Relaxed structures: Immm LiC(011) on I-42d CuInSe2(101)

6 cells of LiC(011) on 2 of CuInSe2(101), with [100] along [11-1]; the film is strained by +1.6% and −4.2% in the plane and +1.4% along its normal. The learned potential PET-MAD placed the film on the substrate, for up to three pairs of terminations. DFT then relaxed up to 6 Å on each side of the interface, with the rest of the substrate held and the rest of the film rigid, and the same atoms of each slab alone.

The interface (72 C, 20 Cu, 20 In, 72 Li and 40 Se atoms), relaxed in r2SCAN+rVV10:
224
Lattice="-2.893 6.4874 0 -8.6791 -6.4874 0 0 0 60.48" pbc="T T F"
Se -7.294 -0.687 6.813
Se -1.508 -0.687 6.813
Se -9.864 -3.128 7.981
Se -6.971 3.359 7.981
In -8.242 1.174 8.189
In -2.456 1.174 8.189
In -5.763 -1.331 8.756
In -2.87 5.156 8.756
Se -10.252 0.78 9.716
Se -4.465 0.78 9.716
Cu -8.823 -3.772 10.038
Cu -5.93 2.715 10.038
Se -7.387 -1.92 10.751
Se -4.494 4.567 10.751
Cu -8.661 0.029 11.38
Cu -2.875 0.029 11.38
Se -7.245 1.921 11.907
Se -1.458 1.921 11.907
In -5.786 -2.544 12.702
In -2.893 3.944 12.702
Se -9.951 -0.599 13.349
Se -4.165 -0.599 13.349
In -8.679 -5.142 13.997
In -5.786 1.345 13.997
Se -7.233 -3.12 14.8
Se -4.34 3.367 14.8
Cu -8.679 -1.253 15.291
Cu -2.893 -1.253 15.291
Se -7.407 0.691 15.939
Se -1.621 0.691 15.939
Cu -5.786 -3.852 16.586
Cu -2.893 2.635 16.586
Se -10.126 -1.986 17.077
Se -4.34 -1.986 17.077
In -8.679 -6.451 17.881
In -5.786 0.037 17.881
Se -7.058 -4.506 18.528
Se -4.165 1.981 18.528
In -8.679 -2.562 19.176
In -5.786 3.925 19.176
Se -7.233 -0.54 19.979
Se -1.446 -0.54 19.979
Cu -8.679 1.327 20.47
Cu -2.893 1.327 20.47
Se -4.514 -3.216 21.118
Se -1.621 3.271 21.118
Cu -5.786 -1.272 21.765
Cu -2.893 5.216 21.765
Se -10.126 0.595 22.256
Se -4.34 0.595 22.256
In -8.679 -3.87 23.06
In -5.786 2.617 23.06
Se -7.058 -1.926 23.707
Se -4.165 4.561 23.707
In -8.679 0.018 24.354
In -2.893 0.018 24.354
Se -7.233 2.041 25.158
Se -1.446 2.041 25.158
Cu -5.786 -2.58 25.649
Cu -2.893 3.907 25.649
Se -10.3 -0.636 26.297
Se -4.514 -0.636 26.297
Cu -5.739 1.343 26.914
Cu -8.728 -5.219 26.97
Se -7.305 -3.31 27.349
Se -4.271 3.166 27.469
In -2.853 -1.309 28.202
In -8.723 -1.332 28.257
Se -7.155 0.679 28.743
Se -1.299 0.658 28.942
In -5.884 -3.877 29.436
In -2.956 2.599 29.69
Se -4.429 -1.833 30.22
Cu -5.513 0.245 30.319
Cu -11.101 0.138 30.383
Se -9.993 -1.951 30.499
Se -7.091 -4.64 31.523
Se -4.585 1.964 31.552
Cu -8.365 -2.71 32.126
Cu -6.363 3.549 32.069
Li -3.671 -0.117 33.599
Li -5.973 -3.6 33.77
Li -7.554 -0.134 33.781
C -3.823 -2.556 33.88
C -7.98 -2.372 33.946
Li -11.321 -0.311 33.87
Li -4.856 2.775 33.935
Li -1.385 2.903 33.903
C -1.816 0.648 34.299
C -5.713 0.605 34.423
C -9.569 0.632 34.5
C -3.243 3.894 34.465
C -3.651 -2.252 35.084
C -7.42 -2.216 35.058
C -1.061 1.111 35.183
C -8.728 1.205 35.226
C -4.9 1.029 35.274
C -2.439 4.356 35.297
Li -1.67 -1.18 35.637
Li -7.888 -4.409 35.704
Li -9.31 -1.151 35.725
Li -5.484 -1.183 35.688
Li -6.88 2.072 35.719
Li -3.063 2.015 35.763
Li -7.181 -2.089 37.342
Li -3.358 -2.076 37.337
Li -8.6 1.208 37.404
Li -4.746 1.167 37.431
Li -0.886 1.185 37.388
Li -2.318 4.444 37.433
C -7.708 -4.295 37.878
C -9.128 -1.061 37.866
C -5.309 -1.081 37.896
C -1.446 -1.056 37.879
C -6.736 2.182 37.879
C -2.886 2.161 37.893
C -7.004 -3.913 38.837
C -8.451 -0.669 38.837
C -4.593 -0.669 38.837
C -6.04 2.574 38.837
C -2.183 2.574 38.837
C -3.629 5.818 38.837
Li -8.962 -2.955 39.311
Li -5.104 -2.955 39.311
Li -10.408 0.289 39.311
Li -6.551 0.289 39.311
Li -2.693 0.289 39.311
Li -4.14 3.532 39.311
Li -6.752 -3.849 41.019
Li -8.198 -0.605 41.019
Li -4.341 -0.605 41.019
Li -5.787 2.638 41.019
Li -1.93 2.638 41.019
Li -3.377 5.882 41.019
C -8.713 -2.887 41.491
C -4.856 -2.887 41.491
C -10.16 0.356 41.491
C -6.302 0.356 41.491
C -2.445 0.356 41.491
C -3.892 3.6 41.491
C -8.046 -2.456 42.457
C -4.189 -2.456 42.457
C -9.493 0.787 42.457
C -5.636 0.787 42.457
C -1.778 0.787 42.457
C -3.225 4.031 42.457
Li -8.557 -4.742 42.931
Li -10.004 -1.498 42.931
Li -6.146 -1.498 42.931
Li -2.289 -1.498 42.931
Li -7.593 1.746 42.931
Li -3.735 1.746 42.931
Li -7.794 -2.392 44.639
Li -3.936 -2.392 44.639
Li -9.24 0.851 44.639
Li -5.383 0.852 44.639
Li -1.526 0.852 44.639
Li -2.972 4.095 44.639
C -8.309 -4.674 45.112
C -9.755 -1.43 45.112
C -5.898 -1.43 45.112
C -2.041 -1.43 45.112
C -7.344 1.813 45.112
C -3.487 1.813 45.112
C -7.642 -4.243 46.078
C -9.088 -0.999 46.078
C -5.231 -0.999 46.078
C -1.374 -0.999 46.078
C -6.678 2.244 46.078
C -2.82 2.244 46.078
Li -9.599 -3.285 46.552
Li -5.742 -3.285 46.552
Li -11.046 -0.041 46.552
Li -7.188 -0.041 46.552
Li -3.331 -0.041 46.552
Li -4.778 3.203 46.552
Li -7.389 -4.179 48.26
Li -8.836 -0.935 48.26
Li -4.978 -0.935 48.26
Li -6.425 2.308 48.26
Li -2.568 2.308 48.26
Li -4.014 5.552 48.26
C -9.351 -3.217 48.733
C -5.493 -3.217 48.733
C -10.797 0.026 48.733
C -6.94 0.026 48.733
C -3.083 0.027 48.733
C -4.529 3.27 48.733
C -8.651 -2.813 49.682
C -4.794 -2.813 49.682
C -10.098 0.431 49.682
C -6.241 0.431 49.682
C -2.383 0.431 49.682
C -3.83 3.675 49.682
Li -9.183 -5.058 50.174
Li -10.63 -1.815 50.174
Li -6.772 -1.815 50.174
Li -2.915 -1.814 50.174
Li -8.219 1.429 50.174
Li -4.361 1.429 50.174
Li -8.449 -2.678 51.876
Li -4.592 -2.678 51.876
Li -9.896 0.565 51.876
Li -6.038 0.565 51.876
Li -2.181 0.565 51.876
Li -3.627 3.809 51.876
C -8.984 -4.938 52.368
C -10.431 -1.695 52.368
C -6.574 -1.695 52.368
C -2.716 -1.695 52.368
C -8.02 1.549 52.368
C -4.163 1.549 52.368
C -8.254 -4.506 53.281
C -9.7 -1.262 53.281
C -5.843 -1.262 53.281
C -1.985 -1.262 53.281
C -7.289 1.981 53.281
C -3.432 1.981 53.281
Li -6.412 -3.553 53.68
Li -7.859 -0.309 53.68
Li -4.001 -0.309 53.68
Li -5.448 2.934 53.68
Li -1.591 2.934 53.68
Li -3.037 6.178 53.68

The strained slab of Immm LiC(011) alone (72 C and 72 Li atoms), relaxed in r2SCAN+rVV10:
144
Lattice="-2.893 6.4874 0 -8.6791 -6.4874 0 0 0 33.6" pbc="T T F"
Li -9.94 -3.557 6.907
Li -6.083 -3.556 6.907
Li -11.387 -0.313 6.907
Li -7.529 -0.312 6.907
Li -3.672 -0.313 6.907
Li -5.119 2.931 6.907
C -8.108 -2.603 7.316
C -4.25 -2.603 7.315
C -9.555 0.641 7.316
C -5.697 0.641 7.315
C -1.84 0.641 7.316
C -3.286 3.884 7.316
C -7.36 -2.169 8.219
C -3.503 -2.169 8.219
C -8.807 1.075 8.219
C -4.949 1.075 8.219
C -1.092 1.075 8.219
C -2.539 4.318 8.219
Li -7.915 -4.432 8.719
Li -9.361 -1.188 8.719
Li -5.504 -1.188 8.719
Li -1.647 -1.188 8.719
Li -6.95 2.056 8.719
Li -3.093 2.055 8.719
Li -7.165 -2.052 10.411
Li -3.308 -2.052 10.412
Li -8.612 1.192 10.411
Li -4.755 1.192 10.411
Li -0.897 1.192 10.411
Li -2.344 4.436 10.411
C -7.706 -4.298 10.897
C -9.153 -1.054 10.897
C -5.295 -1.054 10.897
C -1.438 -1.054 10.897
C -6.742 2.189 10.897
C -2.885 2.189 10.897
C -7.006 -3.897 11.851
C -8.452 -0.653 11.851
C -4.595 -0.653 11.851
C -6.041 2.59 11.851
C -2.184 2.59 11.851
C -3.631 5.834 11.851
Li -8.963 -2.939 12.325
Li -5.106 -2.939 12.325
Li -10.41 0.305 12.325
Li -6.552 0.305 12.325
Li -2.695 0.305 12.325
Li -4.141 3.548 12.325
Li -6.753 -3.833 14.033
Li -8.2 -0.589 14.033
Li -4.342 -0.589 14.033
Li -5.789 2.654 14.033
Li -1.931 2.654 14.033
Li -3.378 5.898 14.033
C -8.715 -2.871 14.505
C -4.857 -2.871 14.505
C -10.161 0.372 14.505
C -6.304 0.372 14.505
C -2.446 0.372 14.505
C -3.893 3.616 14.505
C -8.048 -2.44 15.471
C -4.19 -2.44 15.471
C -9.494 0.803 15.471
C -5.637 0.803 15.471
C -1.78 0.803 15.471
C -3.226 4.047 15.471
Li -8.559 -4.726 15.945
Li -10.005 -1.482 15.945
Li -6.148 -1.482 15.945
Li -2.29 -1.482 15.945
Li -7.594 1.762 15.945
Li -3.737 1.762 15.945
Li -7.795 -2.376 17.654
Li -3.938 -2.376 17.654
Li -9.242 0.867 17.654
Li -5.384 0.867 17.654
Li -1.527 0.868 17.654
Li -2.974 4.111 17.654
C -8.31 -4.658 18.126
C -9.757 -1.414 18.126
C -5.899 -1.414 18.126
C -2.042 -1.414 18.126
C -7.346 1.829 18.126
C -3.488 1.829 18.126
C -7.643 -4.227 19.092
C -9.09 -0.983 19.092
C -5.233 -0.983 19.092
C -1.375 -0.983 19.092
C -6.679 2.26 19.092
C -2.822 2.26 19.092
Li -9.601 -3.269 19.566
Li -5.743 -3.269 19.566
Li -11.047 -0.025 19.566
Li -7.19 -0.025 19.566
Li -3.332 -0.025 19.566
Li -4.779 3.219 19.566
Li -7.391 -4.163 21.274
Li -8.837 -0.919 21.274
Li -4.98 -0.919 21.274
Li -6.426 2.324 21.274
Li -2.569 2.324 21.274
Li -4.016 5.568 21.274
C -9.352 -3.201 21.747
C -5.495 -3.201 21.747
C -10.799 0.042 21.747
C -6.941 0.042 21.747
C -3.084 0.043 21.747
C -4.53 3.286 21.747
C -8.653 -2.797 22.696
C -4.795 -2.797 22.696
C -10.099 0.447 22.696
C -6.242 0.447 22.696
C -2.385 0.447 22.696
C -3.831 3.691 22.696
Li -9.184 -5.042 23.188
Li -10.631 -1.798 23.188
Li -6.774 -1.798 23.188
Li -2.916 -1.798 23.188
Li -8.22 1.445 23.188
Li -4.363 1.445 23.188
Li -8.45 -2.662 24.89
Li -4.593 -2.662 24.89
Li -9.897 0.581 24.89
Li -6.04 0.581 24.89
Li -2.182 0.581 24.89
Li -3.629 3.825 24.89
C -8.986 -4.922 25.382
C -10.432 -1.679 25.382
C -6.575 -1.679 25.382
C -2.717 -1.679 25.382
C -8.021 1.565 25.382
C -4.164 1.565 25.382
C -8.255 -4.49 26.295
C -9.701 -1.246 26.295
C -5.844 -1.246 26.295
C -1.987 -1.246 26.295
C -7.291 1.997 26.295
C -3.433 1.997 26.295
Li -6.414 -3.537 26.694
Li -7.86 -0.293 26.694
Li -4.003 -0.293 26.694
Li -5.449 2.95 26.694
Li -1.592 2.95 26.694
Li -3.038 6.194 26.694

The interface (72 C, 20 Cu, 20 In, 72 Li and 40 Se atoms), relaxed in r2SCAN+rVV10:
224
Lattice="-2.893 6.4874 0 -8.6791 -6.4874 0 0 0 60.48" pbc="T T F"
Se -7.071 -4.429 6.803
Se -4.178 2.059 6.803
Cu -8.678 -5.808 7.576
Cu -5.785 0.68 7.576
Cu -8.384 -3.112 8.171
Cu -5.491 3.376 8.171
Se -7.375 -0.758 8.35
Se -1.589 -0.758 8.35
In -8.797 1.386 8.995
In -3.01 1.387 8.995
Se -10.034 -3.203 9.809
Se -7.141 3.284 9.809
In -5.808 -1.179 10.398
In -2.915 5.309 10.398
Se -10.117 0.802 11.201
Se -4.331 0.802 11.201
Cu -8.679 -3.834 11.693
Cu -5.786 2.654 11.693
Se -7.407 -1.889 12.34
Se -4.514 4.598 12.34
Cu -8.679 0.055 12.987
Cu -2.893 0.055 12.987
Se -7.233 1.921 13.478
Se -1.446 1.921 13.478
In -5.786 -2.544 14.282
In -2.893 3.944 14.282
Se -9.951 -0.599 14.929
Se -4.165 -0.599 14.929
In -8.679 -5.142 15.577
In -5.786 1.345 15.577
Se -7.233 -3.12 16.381
Se -4.34 3.367 16.381
Cu -8.679 -1.253 16.872
Cu -2.893 -1.253 16.872
Se -7.407 0.691 17.519
Se -1.621 0.691 17.519
Cu -5.786 -3.852 18.166
Cu -2.893 2.635 18.166
Se -10.126 -1.986 18.657
Se -4.34 -1.986 18.657
In -8.679 -6.451 19.461
In -5.786 0.037 19.461
Se -7.058 -4.506 20.108
Se -4.165 1.981 20.108
In -8.679 -2.562 20.756
In -5.786 3.925 20.756
Se -7.233 -0.54 21.559
Se -1.446 -0.54 21.559
Cu -8.679 1.327 22.05
Cu -2.893 1.327 22.05
Se -4.514 -3.216 22.698
Se -1.621 3.271 22.698
Cu -5.786 -1.272 23.345
Cu -2.893 5.216 23.345
Se -10.126 0.595 23.836
Se -4.34 0.595 23.836
In -8.679 -3.87 24.64
In -5.786 2.617 24.64
Se -7.058 -1.926 25.287
Se -4.165 4.561 25.287
In -8.679 0.018 25.934
In -2.893 0.018 25.934
Se -1.445 2.029 26.735
Se -7.224 2.033 26.751
Cu -2.912 3.878 27.242
Cu -5.765 -2.554 27.262
Se -10.271 -0.675 27.851
Se -4.51 -0.583 27.875
Cu -8.79 -5.33 28.535
Cu -5.897 1.323 28.669
Se -7.301 -3.422 28.916
Se -4.374 3.175 29.031
In -8.623 -1.323 29.791
In -2.745 -1.12 29.755
In -5.14 -3.804 30.22
Se -1.221 0.751 30.6
Se -6.92 0.446 30.685
In -2.885 2.671 31.138
Se -4.268 -1.935 31.679
Se -10.29 -1.663 31.651
C -3.472 2.369 33.245
Li -5.394 3.632 33.603
Li -8.476 -6.312 33.723
Li -3.704 0.08 33.705
Li -6.066 -2.953 33.937
Li -9.851 -2.867 33.867
Li -7.532 0.29 33.917
C -7.903 -3.942 34.306
C -1.651 -0.718 34.327
C -5.482 -0.623 34.489
C -3.521 2.304 34.491
C -6.929 2.555 34.471
C -9.308 -0.616 34.56
C -8.726 -4.359 35.152
C -2.42 -1.127 35.227
C -10.164 -1.177 35.276
C -6.281 -1.146 35.293
C -7.74 2.149 35.328
Li -1.866 1.118 35.643
Li -8.108 -2.113 35.747
Li -9.597 1.188 35.731
Li -5.697 1.176 35.664
Li -3.333 4.367 35.674
Li -4.256 -2.091 35.765
Li -8.883 -4.448 37.373
Li -10.316 -1.229 37.417
Li -6.455 -1.227 37.438
Li -2.597 -1.212 37.403
Li -7.925 2.031 37.449
Li -4.02 2.044 37.528
C -8.311 -2.217 37.914
C -4.441 -2.19 37.934
C -5.892 1.048 37.921
C -2.096 1.03 37.873
C -9.786 1.053 37.904
C -3.527 4.236 37.871
C -9.025 -2.603 38.861
C -5.167 -2.603 38.861
C -10.471 0.641 38.861
C -6.614 0.641 38.861
C -2.756 0.641 38.861
C -4.203 3.884 38.861
Li -7.067 -3.561 39.335
Li -8.514 -0.318 39.335
Li -4.657 -0.318 39.335
Li -0.799 -0.318 39.335
Li -6.103 2.926 39.335
Li -2.246 2.926 39.335
Li -9.277 -2.667 41.043
Li -5.42 -2.667 41.043
Li -10.724 0.577 41.043
Li -6.867 0.577 41.043
Li -3.009 0.577 41.043
Li -4.456 3.82 41.043
C -7.316 -3.629 41.516
C -8.762 -0.385 41.516
C -4.905 -0.385 41.516
C -1.048 -0.385 41.516
C -6.351 2.858 41.516
C -2.494 2.858 41.516
C -7.983 -4.06 42.482
C -9.429 -0.816 42.482
C -5.572 -0.816 42.482
C -1.714 -0.816 42.482
C -7.018 2.427 42.482
C -3.161 2.427 42.482
Li -7.472 -1.774 42.956
Li -3.614 -1.774 42.956
Li -8.918 1.469 42.956
Li -5.061 1.469 42.956
Li -1.204 1.469 42.956
Li -2.65 4.713 42.956
Li -8.235 -4.124 44.664
Li -9.682 -0.88 44.664
Li -5.824 -0.88 44.664
Li -1.967 -0.88 44.664
Li -7.271 2.363 44.664
Li -3.414 2.363 44.664
C -7.72 -1.842 45.136
C -3.863 -1.842 45.136
C -9.167 1.401 45.136
C -5.309 1.401 45.136
C -1.452 1.401 45.136
C -2.899 4.645 45.136
C -8.387 -2.273 46.102
C -4.53 -2.273 46.102
C -9.834 0.971 46.102
C -5.976 0.97 46.102
C -2.119 0.97 46.102
C -3.565 4.214 46.102
Li -6.43 -3.231 46.576
Li -7.876 0.012 46.576
Li -4.019 0.012 46.576
Li -0.162 0.012 46.576
Li -5.465 3.256 46.576
Li -1.608 3.256 46.576
Li -8.64 -2.337 48.284
Li -4.782 -2.337 48.284
Li -10.086 0.906 48.284
Li -6.229 0.907 48.284
Li -2.372 0.906 48.284
Li -3.818 4.15 48.284
C -6.678 -3.299 48.757
C -8.125 -0.055 48.757
C -4.268 -0.055 48.757
C -0.41 -0.055 48.757
C -5.714 3.188 48.757
C -1.857 3.188 48.757
C -7.378 -3.704 49.707
C -8.824 -0.46 49.707
C -4.967 -0.46 49.707
C -1.109 -0.46 49.707
C -6.413 2.784 49.707
C -2.556 2.784 49.707
Li -9.257 -4.702 50.198
Li -10.703 -1.458 50.198
Li -6.846 -1.458 50.198
Li -2.989 -1.458 50.198
Li -8.293 1.786 50.198
Li -4.435 1.786 50.198
Li -7.58 -3.838 51.9
Li -9.027 -0.594 51.9
Li -5.169 -0.594 51.9
Li -1.312 -0.594 51.9
Li -6.616 2.65 51.9
Li -2.758 2.65 51.9
C -7.045 -1.578 52.392
C -3.187 -1.578 52.392
C -8.491 1.666 52.392
C -4.634 1.666 52.392
C -0.777 1.666 52.392
C -2.223 4.91 52.392
C -7.775 -2.01 53.305
C -3.918 -2.01 53.305
C -9.222 1.234 53.305
C -5.365 1.234 53.305
C -1.507 1.233 53.305
C -2.954 4.477 53.305
Li -9.617 -2.963 53.704
Li -5.76 -2.963 53.704
Li -11.063 0.28 53.704
Li -7.206 0.28 53.704
Li -3.349 0.28 53.704
Li -4.795 3.524 53.704
